Relaxed structures: amorphous Ta0.7P0.3O2.5 on GaN

The learned potential PET-MAD made the insulator by melting and quenching. DFT then relaxed each cell, the stacks only partly.

A periodic stack with two interfaces, and hydrogen caps where the channel is cut (Ga120H18N120O84P9Ta21), relaxed in r2SCAN:
372
Lattice="9.5674 5.5237 0 -9.5674 5.5237 0 0 0 45.3348" pbc="T T T"
Ga 1.562 2.74 0.039
Ga -0.052 5.474 0.011
Ga 6.329 5.548 0.01
Ga -3.201 5.476 0.054
Ga 3.143 5.517 0.111
Ga 9.553 5.522 0.066
Ga -1.626 2.74 0.191
N -1.633 10.086 0.522
N 3.193 1.846 0.639
N -4.836 4.596 0.593
N 1.543 4.566 0.647
N 4.761 4.585 0.627
N -0.024 7.327 0.597
N -3.187 7.355 0.55
N -0.02 1.824 0.724
N 3.127 7.358 0.694
N 6.301 7.375 0.661
N 1.571 10.093 0.652
N -1.619 4.596 0.759
Ga -3.182 7.369 2.543
Ga -1.601 10.113 2.545
Ga 0.003 1.84 2.637
Ga -4.794 4.598 2.567
Ga -1.594 4.609 2.65
Ga 1.581 4.598 2.6
Ga 4.781 4.597 2.588
Ga -6.372 7.366 2.583
Ga -0.002 7.363 2.556
Ga 3.179 7.373 2.604
Ga 6.357 7.369 2.602
Ga 1.597 10.116 2.591
N 0 0 3.237
N -4.784 2.762 3.237
N -1.595 2.762 3.237
N 1.595 2.762 3.237
N 4.784 2.762 3.237
N -6.378 5.524 3.237
N -3.189 5.524 3.237
N 0 5.524 3.237
N 3.189 5.524 3.237
N 6.378 5.524 3.237
N -1.595 8.286 3.237
N 1.595 8.286 3.237
Ga 0 0 5.194
Ga -4.784 2.762 5.194
Ga -1.595 2.762 5.194
Ga 1.595 2.762 5.194
Ga 4.784 2.762 5.194
Ga -6.378 5.524 5.194
Ga -3.189 5.524 5.194
Ga 0 5.524 5.194
Ga 3.189 5.524 5.194
Ga 6.378 5.524 5.194
Ga -1.595 8.286 5.194
Ga 1.595 8.286 5.194
N -3.189 1.841 5.835
N 0 1.841 5.835
N 3.189 1.841 5.835
N -7.973 4.603 5.835
N -4.784 4.603 5.835
N -1.595 4.603 5.835
N 1.595 4.603 5.835
N 4.784 4.603 5.835
N 7.973 4.603 5.835
N -3.189 7.365 5.835
N 0 7.365 5.835
N 3.189 7.365 5.835
Ga -3.189 1.841 7.792
Ga 0 1.841 7.792
Ga 3.189 1.841 7.792
Ga -7.973 4.603 7.792
Ga -4.784 4.603 7.792
Ga -1.595 4.603 7.792
Ga 1.595 4.603 7.792
Ga 4.784 4.603 7.792
Ga 7.973 4.603 7.792
Ga -3.189 7.365 7.792
Ga 0 7.365 7.792
Ga 3.189 7.365 7.792
N 0 0 8.432
N -4.784 2.762 8.432
N -1.595 2.762 8.432
N 1.595 2.762 8.432
N 4.784 2.762 8.432
N -6.378 5.524 8.432
N -3.189 5.524 8.432
N 0 5.524 8.432
N 3.189 5.524 8.432
N 6.378 5.524 8.432
N -1.595 8.286 8.432
N 1.595 8.286 8.432
Ga 0 0 10.389
Ga -4.784 2.762 10.389
Ga -1.595 2.762 10.389
Ga 1.595 2.762 10.389
Ga 4.784 2.762 10.389
Ga -6.378 5.524 10.389
Ga -3.189 5.524 10.389
Ga 0 5.524 10.389
Ga 3.189 5.524 10.389
Ga 6.378 5.524 10.389
Ga -1.595 8.286 10.389
Ga 1.595 8.286 10.389
N -3.189 1.841 11.029
N 0 1.841 11.029
N 3.189 1.841 11.029
N -7.973 4.603 11.029
N -4.784 4.603 11.029
N -1.595 4.603 11.029
N 1.595 4.603 11.029
N 4.784 4.603 11.029
N 7.973 4.603 11.029
N -3.189 7.365 11.029
N 0 7.365 11.029
N 3.189 7.365 11.029
H -3.189 1.841 12.049
H 0 1.841 12.049
H 3.189 1.841 12.049
H -7.973 4.603 12.049
H -1.595 4.603 12.049
H 4.784 4.603 12.049
H -3.189 7.365 12.049
H 0 7.365 12.049
H 3.189 7.365 12.049
H -3.189 1.841 16.009
H 0 1.841 16.009
H 3.189 1.841 16.009
H -7.973 4.603 16.009
H -1.595 4.603 16.009
H 4.784 4.603 16.009
H -3.189 7.365 16.009
H 0 7.365 16.009
H 3.189 7.365 16.009
N -3.189 1.841 17.029
N 0 1.841 17.029
N 3.189 1.841 17.029
N -7.973 4.603 17.029
N -4.784 4.603 17.029
N -1.595 4.603 17.029
N 1.595 4.603 17.029
N 4.784 4.603 17.029
N 7.973 4.603 17.029
N -3.189 7.365 17.029
N 0 7.365 17.029
N 3.189 7.365 17.029
Ga 0 0 17.669
Ga -4.784 2.762 17.669
Ga -1.595 2.762 17.669
Ga 1.595 2.762 17.669
Ga 4.784 2.762 17.669
Ga -6.378 5.524 17.669
Ga -3.189 5.524 17.669
Ga 0 5.524 17.669
Ga 3.189 5.524 17.669
Ga 6.378 5.524 17.669
Ga -1.595 8.286 17.669
Ga 1.595 8.286 17.669
N 0 0 19.626
N -4.784 2.762 19.626
N -1.595 2.762 19.626
N 1.595 2.762 19.626
N 4.784 2.762 19.626
N -6.378 5.524 19.626
N -3.189 5.524 19.626
N 0 5.524 19.626
N 3.189 5.524 19.626
N 6.378 5.524 19.626
N -1.595 8.286 19.626
N 1.595 8.286 19.626
Ga -3.189 1.841 20.266
Ga 0 1.841 20.266
Ga 3.189 1.841 20.266
Ga -7.973 4.603 20.266
Ga -4.784 4.603 20.266
Ga -1.595 4.603 20.266
Ga 1.595 4.603 20.266
Ga 4.784 4.603 20.266
Ga 7.973 4.603 20.266
Ga -3.189 7.365 20.266
Ga 0 7.365 20.266
Ga 3.189 7.365 20.266
N -3.189 1.841 22.223
N 0 1.841 22.223
N 3.189 1.841 22.223
N -7.973 4.603 22.223
N -4.784 4.603 22.223
N -1.595 4.603 22.223
N 1.595 4.603 22.223
N 4.784 4.603 22.223
N 7.973 4.603 22.223
N -3.189 7.365 22.223
N 0 7.365 22.223
N 3.189 7.365 22.223
Ga 0 0 22.863
Ga -4.784 2.762 22.863
Ga -1.595 2.762 22.863
Ga 1.595 2.762 22.863
Ga 4.784 2.762 22.863
Ga -6.378 5.524 22.863
Ga -3.189 5.524 22.863
Ga 0 5.524 22.863
Ga 3.189 5.524 22.863
Ga 6.378 5.524 22.863
Ga -1.595 8.286 22.863
Ga 1.595 8.286 22.863
N 0 0 24.82
N -4.784 2.762 24.82
N -1.595 2.762 24.82
N 1.595 2.762 24.82
N 4.784 2.762 24.82
N -6.378 5.524 24.82
N -3.189 5.524 24.82
N 0 5.524 24.82
N 3.189 5.524 24.82
N 6.378 5.524 24.82
N -1.595 8.286 24.82
N 1.595 8.286 24.82
Ga 0.009 1.845 25.434
Ga 7.967 4.603 25.446
Ga -6.365 7.366 25.413
Ga -3.182 7.364 25.444
Ga -3.191 1.849 25.505
Ga -4.794 4.597 25.5
Ga -1.592 4.594 25.46
Ga 1.604 4.624 25.464
Ga 4.779 4.609 25.469
Ga 0.008 7.371 25.454
Ga 3.196 7.381 25.51
Ga 1.601 10.116 25.477
N -6.308 7.4 27.316
N 0.089 1.857 27.364
N -1.58 4.561 27.415
N 4.79 4.63 27.414
N 7.978 4.61 27.382
N 1.629 4.687 27.423
N -3.136 7.359 27.379
N 0.03 7.377 27.39
N 1.615 10.109 27.445
N -3.155 1.867 27.506
N -4.808 4.624 27.485
N 3.235 7.439 27.47
Ga 1.684 2.824 27.932
Ga -9.545 5.527 27.953
Ga -3.165 5.529 28.002
Ga -0.01 5.533 28.003
Ga -6.407 5.611 28.044
Ga -4.741 8.298 27.986
Ga -1.546 8.285 27.998
Ga -1.496 2.731 28.072
Ga 6.39 5.528 28.057
Ga 3.237 5.586 28.127
Ga 1.604 8.276 28.141
Ga -4.74 2.804 28.232
O 2.24 3.076 29.668
O -3.211 5.375 29.818
O 9.359 5.57 29.774
O -0.284 5.662 29.821
O -6.857 6.116 29.772
O -4.351 8.277 29.796
O -1.011 2.46 29.871
O 6.393 5.321 29.915
O 3.533 6.074 29.867
O -1.526 8.328 29.896
O 1.341 8.062 29.979
O -4.494 2.901 30.153
P 2.49 1.876 30.624
P -0.417 1.275 30.658
Ta -3.019 9.153 30.686
Ta 0.328 6.878 31.033
O 0.995 1.668 31.241
Ta -3.75 4.601 31.373
Ta 4.305 6.936 31.356
O 3.411 2.117 31.726
O -5.568 4.901 31.836
O -1.221 0.909 31.858
O 1.416 5.738 32.012
O -2.474 3.51 32.25
O 5.902 6.723 32.339
O 3.891 5.324 32.447
O 3.4 8.132 32.415
O -3.245 6.08 32.472
O -0.86 7.238 32.466
O -2.898 8.912 32.526
Ta -2.28 1.919 33.385
O 1.73 3.314 33.445
Ta -6.614 4.449 33.371
O 1.194 9.179 33.415
Ta 2.46 5.081 33.542
Ta -2.432 7.309 33.607
O -7.653 6.289 33.815
O -0.316 2.155 34.002
P 1.19 2.052 34.166
O 7.677 5.694 34.392
O -5.084 4.812 34.494
O 1.571 6.418 34.543
O -4.157 7.813 34.508
O -3.313 2.597 34.749
O 3.848 4.311 34.908
O -1.162 8.33 34.922
O -2.052 5.905 34.998
O 2.923 8.73 34.975
Ta 1.031 8.273 35.175
P 4.879 3.325 35.509
O 1.477 2.371 35.679
Ta -1.534 10.119 35.755
Ta -4.794 3.497 35.924
O 0.355 10 35.882
O 6.134 4.07 36.009
O 4.458 7.099 36.383
P -2.017 5.413 36.465
O -3.236 4.485 36.644
O 4.242 2.598 36.679
O -0.707 4.642 36.679
O 1.852 5.064 36.919
O 1.641 7.831 36.953
Ta 0.928 3.449 37.143
O -5.817 3.936 37.413
O 7.752 5.697 37.365
O -2.1 6.606 37.442
Ta 3.301 6.185 37.536
O -0.544 2.261 37.644
O 4.226 4.765 38.25
P -1.491 1.291 38.35
O 2.103 2.857 38.411
Ta 2.22 8.996 38.646
O 0.389 9.548 38.59
Ta 4.174 2.759 38.72
O -4.692 6.577 38.738
O -2.765 2.036 38.757
O 3.042 7.216 39.038
O -2.622 4.837 39.349
O -7.149 5.257 39.317
Ta -2.746 6.728 39.422
O -3.533 8.607 39.39
O -0.765 0.785 39.583
Ta -8.863 5.125 40.235
Ta -3.035 3.251 40.356
O -1.141 7.253 40.389
O 3.744 2.942 40.645
O -4.722 3.45 40.632
O 1.663 8.868 40.63
O -3.558 6.76 41.242
O 6.821 7.068 41.447
O 1.407 0.955 41.527
O 6.329 4.579 41.547
O 1.337 6.573 41.538
O -0.408 9.766 41.49
O -1.771 4.15 41.617
O 4.487 6.213 41.581
Ta -4.249 8.427 41.63
Ta -0.034 7.927 41.862
P 5.941 5.988 42.055
Ta 2.926 7.043 42.513
P 1.506 0.992 43.051
P -1.673 4.341 43.125
O -1.303 7.947 43.297
O 4.885 2.853 43.421
O 1.424 8.165 43.422
O 1.558 2.455 43.533
O -0.42 5.158 43.516
O -6.783 5.772 43.506
O 4.083 8.182 43.532
O 0.255 0.285 43.609
O -2.951 5.067 43.599
O 2.855 5.63 43.646
O 6.065 5.965 43.568
O -1.585 2.923 43.708
Ga -1.575 8.213 45.126
Ga 4.769 2.754 45.273
Ga -6.427 5.522 45.324
Ga 1.561 8.27 45.28
Ga 4.687 8.267 45.257

A periodic stack with two interfaces, and hydrogen caps where the channel is cut (Ga120H18N120O84P9Ta21), relaxed in r2SCAN:
372
Lattice="9.5674 5.5237 0 -9.5674 5.5237 0 0 0 47.71" pbc="T T T"
Ga 1.618 2.791 0.036
Ga 0.03 5.546 0.016
Ga -6.34 5.532 0.076
Ga -3.167 5.537 0.078
Ga 3.206 5.503 0.118
Ga 1.636 8.303 0.073
N -3.124 1.848 0.641
N -7.95 4.632 0.623
N -1.569 4.615 0.612
N 4.854 4.591 0.563
N 8.012 4.652 0.647
N -3.131 7.404 0.631
N 0.027 1.868 0.668
N 3.214 1.866 0.658
N -4.755 4.585 0.686
N 1.59 4.603 0.717
N 0.019 7.398 0.662
N 3.258 7.378 0.656
Ga -3.178 1.84 2.579
Ga -0.001 1.845 2.597
Ga 3.191 1.851 2.598
Ga -7.975 4.61 2.593
Ga -4.781 4.593 2.611
Ga -1.589 4.6 2.583
Ga 1.587 4.599 2.625
Ga 4.804 4.598 2.564
Ga 7.975 4.613 2.58
Ga -3.179 7.377 2.585
Ga -0.004 7.369 2.597
Ga 3.204 7.372 2.6
N 0 0 3.237
N -4.784 2.762 3.237
N -1.595 2.762 3.237
N 1.595 2.762 3.237
N 4.784 2.762 3.237
N -6.378 5.524 3.237
N -3.189 5.524 3.237
N 0 5.524 3.237
N 3.189 5.524 3.237
N 6.378 5.524 3.237
N -1.595 8.286 3.237
N 1.595 8.286 3.237
Ga 0 0 5.194
Ga -4.784 2.762 5.194
Ga -1.595 2.762 5.194
Ga 1.595 2.762 5.194
Ga 4.784 2.762 5.194
Ga -6.378 5.524 5.194
Ga -3.189 5.524 5.194
Ga 0 5.524 5.194
Ga 3.189 5.524 5.194
Ga 6.378 5.524 5.194
Ga -1.595 8.286 5.194
Ga 1.595 8.286 5.194
N -3.189 1.841 5.835
N 0 1.841 5.835
N 3.189 1.841 5.835
N -7.973 4.603 5.835
N -4.784 4.603 5.835
N -1.595 4.603 5.835
N 1.595 4.603 5.835
N 4.784 4.603 5.835
N 7.973 4.603 5.835
N -3.189 7.365 5.835
N 0 7.365 5.835
N 3.189 7.365 5.835
Ga -3.189 1.841 7.792
Ga 0 1.841 7.792
Ga 3.189 1.841 7.792
Ga -7.973 4.603 7.792
Ga -4.784 4.603 7.792
Ga -1.595 4.603 7.792
Ga 1.595 4.603 7.792
Ga 4.784 4.603 7.792
Ga 7.973 4.603 7.792
Ga -3.189 7.365 7.792
Ga 0 7.365 7.792
Ga 3.189 7.365 7.792
N 0 0 8.432
N -4.784 2.762 8.432
N -1.595 2.762 8.432
N 1.595 2.762 8.432
N 4.784 2.762 8.432
N -6.378 5.524 8.432
N -3.189 5.524 8.432
N 0 5.524 8.432
N 3.189 5.524 8.432
N 6.378 5.524 8.432
N -1.595 8.286 8.432
N 1.595 8.286 8.432
Ga 0 0 10.389
Ga -4.784 2.762 10.389
Ga -1.595 2.762 10.389
Ga 1.595 2.762 10.389
Ga 4.784 2.762 10.389
Ga -6.378 5.524 10.389
Ga -3.189 5.524 10.389
Ga 0 5.524 10.389
Ga 3.189 5.524 10.389
Ga 6.378 5.524 10.389
Ga -1.595 8.286 10.389
Ga 1.595 8.286 10.389
N -3.189 1.841 11.029
N 0 1.841 11.029
N 3.189 1.841 11.029
N -7.973 4.603 11.029
N -4.784 4.603 11.029
N -1.595 4.603 11.029
N 1.595 4.603 11.029
N 4.784 4.603 11.029
N 7.973 4.603 11.029
N -3.189 7.365 11.029
N 0 7.365 11.029
N 3.189 7.365 11.029
H -3.189 1.841 12.049
H 0 1.841 12.049
H 3.189 1.841 12.049
H -7.973 4.603 12.049
H -1.595 4.603 12.049
H 4.784 4.603 12.049
H -3.189 7.365 12.049
H 0 7.365 12.049
H 3.189 7.365 12.049
H -3.189 1.841 16.009
H 0 1.841 16.009
H 3.189 1.841 16.009
H -7.973 4.603 16.009
H -1.595 4.603 16.009
H 4.784 4.603 16.009
H -3.189 7.365 16.009
H 0 7.365 16.009
H 3.189 7.365 16.009
N -3.189 1.841 17.029
N 0 1.841 17.029
N 3.189 1.841 17.029
N -7.973 4.603 17.029
N -4.784 4.603 17.029
N -1.595 4.603 17.029
N 1.595 4.603 17.029
N 4.784 4.603 17.029
N 7.973 4.603 17.029
N -3.189 7.365 17.029
N 0 7.365 17.029
N 3.189 7.365 17.029
Ga 0 0 17.669
Ga -4.784 2.762 17.669
Ga -1.595 2.762 17.669
Ga 1.595 2.762 17.669
Ga 4.784 2.762 17.669
Ga -6.378 5.524 17.669
Ga -3.189 5.524 17.669
Ga 0 5.524 17.669
Ga 3.189 5.524 17.669
Ga 6.378 5.524 17.669
Ga -1.595 8.286 17.669
Ga 1.595 8.286 17.669
N 0 0 19.626
N -4.784 2.762 19.626
N -1.595 2.762 19.626
N 1.595 2.762 19.626
N 4.784 2.762 19.626
N -6.378 5.524 19.626
N -3.189 5.524 19.626
N 0 5.524 19.626
N 3.189 5.524 19.626
N 6.378 5.524 19.626
N -1.595 8.286 19.626
N 1.595 8.286 19.626
Ga -3.189 1.841 20.266
Ga 0 1.841 20.266
Ga 3.189 1.841 20.266
Ga -7.973 4.603 20.266
Ga -4.784 4.603 20.266
Ga -1.595 4.603 20.266
Ga 1.595 4.603 20.266
Ga 4.784 4.603 20.266
Ga 7.973 4.603 20.266
Ga -3.189 7.365 20.266
Ga 0 7.365 20.266
Ga 3.189 7.365 20.266
N -3.189 1.841 22.223
N 0 1.841 22.223
N 3.189 1.841 22.223
N -7.973 4.603 22.223
N -4.784 4.603 22.223
N -1.595 4.603 22.223
N 1.595 4.603 22.223
N 4.784 4.603 22.223
N 7.973 4.603 22.223
N -3.189 7.365 22.223
N 0 7.365 22.223
N 3.189 7.365 22.223
Ga 0 0 22.863
Ga -4.784 2.762 22.863
Ga -1.595 2.762 22.863
Ga 1.595 2.762 22.863
Ga 4.784 2.762 22.863
Ga -6.378 5.524 22.863
Ga -3.189 5.524 22.863
Ga 0 5.524 22.863
Ga 3.189 5.524 22.863
Ga 6.378 5.524 22.863
Ga -1.595 8.286 22.863
Ga 1.595 8.286 22.863
N 0 0 24.82
N -4.784 2.762 24.82
N -1.595 2.762 24.82
N 1.595 2.762 24.82
N 4.784 2.762 24.82
N -6.378 5.524 24.82
N -3.189 5.524 24.82
N 0 5.524 24.82
N 3.189 5.524 24.82
N 6.378 5.524 24.82
N -1.595 8.286 24.82
N 1.595 8.286 24.82
Ga -0.001 1.841 25.42
Ga -4.786 4.624 25.428
Ga 3.162 7.358 25.443
Ga 6.385 7.353 25.4
Ga 1.597 10.116 25.404
Ga 3.19 1.849 25.488
Ga -1.589 4.622 25.472
Ga 1.581 4.591 25.488
Ga 4.784 4.599 25.513
Ga -3.2 7.381 25.502
Ga -0.007 7.364 25.515
Ga -1.612 10.105 25.483
N -0.076 1.811 27.335
N 6.34 7.362 27.339
N 1.576 10.086 27.283
N 3.162 1.832 27.44
N 1.561 4.54 27.432
N -4.818 4.608 27.399
N -1.605 4.644 27.419
N -3.257 7.39 27.439
N 3.142 7.362 27.431
N -1.669 10.069 27.448
N 4.773 4.621 27.499
N -0.014 7.349 27.484
Ga 4.752 8.286 27.733
Ga -1.623 2.79 27.918
Ga -0.029 11.005 27.869
Ga -6.449 5.504 27.993
Ga -3.223 5.542 28.049
Ga 1.521 2.682 28.069
Ga 3.138 5.495 28.065
Ga 6.374 5.555 28.089
Ga 1.553 8.307 28.101
Ga 4.725 2.761 28.193
Ga 0.007 5.503 28.167
Ga -1.639 8.22 28.192
O 0.142 10.618 29.622
O -1.992 2.857 29.707
O 1.135 2.199 29.782
O -6.816 5.262 29.765
O -3.441 5.616 29.83
O 2.813 5.723 29.825
O 6.56 6.048 29.905
O 4.43 2.931 29.999
O 0.174 5.403 29.992
O -1.782 7.736 29.962
O 1.571 8.62 29.961
P 1.449 10.129 30.319
P -2.359 1.705 30.647
Ta 1.664 5.294 31.217
Ta -2.49 6.483 31.195
O -1.121 1.291 31.421
Ta 0.864 1.768 31.591
O -3.441 2.274 31.618
O -8.32 5.101 31.729
O 2.773 1.638 31.853
Ta 4.12 2.848 31.871
O 0.854 3.645 31.887
O 3.323 4.533 32.024
O -2.704 4.674 32.124
O -3.692 7.54 32.129
O 1.404 6.913 32.281
O -1.008 6.622 32.488
P -3.287 3.436 32.807
P 0.244 6.799 33.334
O -4.56 3.54 33.496
O 0.439 1.554 33.555
O -2.103 2.816 33.62
O 3.825 2.725 33.984
O 0.62 5.49 34.054
O 0.043 7.941 34.3
Ta -0.868 1.891 34.768
O 4.788 4.651 35.148
O 7.265 6.065 35.058
P 3.756 3.496 35.276
O 2.376 4.089 35.634
O -0.471 3.427 35.684
Ta 0.587 5.025 36.003
O -1.145 5.964 35.971
O -2.314 8.737 35.959
Ta 6.442 4.866 36.181
O 0.032 0.964 36.321
Ta -0.55 7.721 36.334
O 4.231 2.639 36.481
O 1.149 6.803 36.477
O 0.248 9.553 36.539
P -0.231 10.819 37.236
O 7.829 5.252 37.564
O 5.263 5.604 37.596
O 0.557 4.55 37.914
O -6.546 6.08 37.885
O -0.905 7.589 38.229
Ta -5.342 7.442 38.364
O -9.117 5.398 38.581
O -3.532 7.23 38.676
O 3.567 3.649 38.922
Ta 4.458 5.967 39.235
O 1.314 2.263 39.349
Ta 1.666 4.121 39.318
O 2.599 5.888 39.28
Ta -7.565 5.994 39.606
O 4.64 7.786 39.647
O -7.018 4.068 39.843
Ta -1.855 7.219 39.82
O -5.932 6.819 40.15
O 5.428 5.006 40.499
O -2.792 5.738 40.71
O -2.161 8.807 40.712
O -0.387 6.53 40.847
O 0.99 4.341 41.04
Ta 3.587 8.721 41.05
O -8.573 5.68 41.329
O -4.665 4.284 41.61
O 3.532 6.843 41.746
Ta 5.935 3.77 41.945
O -4.045 7.536 42.135
Ta -0.012 5.335 42.357
Ta -3.473 5.575 42.479
O 2.407 9.617 42.579
P -8.306 5.116 42.74
O 4.336 4.735 42.854
P 4.258 6.261 43
O -1.703 5.874 43.079
O 5.683 6.824 43.105
O 1.117 6.387 43.296
O 7.008 4.185 43.36
O 0.07 9.93 43.4
O 0.123 3.644 43.466
O 1.502 0.874 43.611
O -3.068 3.851 43.559
O -1.37 1.224 43.874
O -4.755 6.076 43.929
O 3.499 6.802 44.169
Ta 0.274 2.133 44.591
Ta -2.966 2.341 44.589
Ta 8.179 4.794 44.798
Ta 1.745 6.486 45.158
P -4.764 6.28 45.434
O -0.019 0.27 45.845
O -1.39 2.779 45.796
O 6.737 5.73 45.769
O -4.776 7.776 45.841
O -4.232 2.668 45.897
O 1.408 2.698 45.926
O 0.185 5.765 45.917
O -1.404 8.827 45.893
O -6.029 5.583 45.966
O -3.465 5.635 45.972
O 1.75 8.139 45.956
O 2.88 5.336 46.06
Ga 6.444 5.563 47.627
Ga 0.035 0.056 47.702
Ga -4.71 2.762 47.691
Ga -1.538 2.776 47.682
Ga -4.753 8.26 47.668
Ga -1.537 8.343 47.693
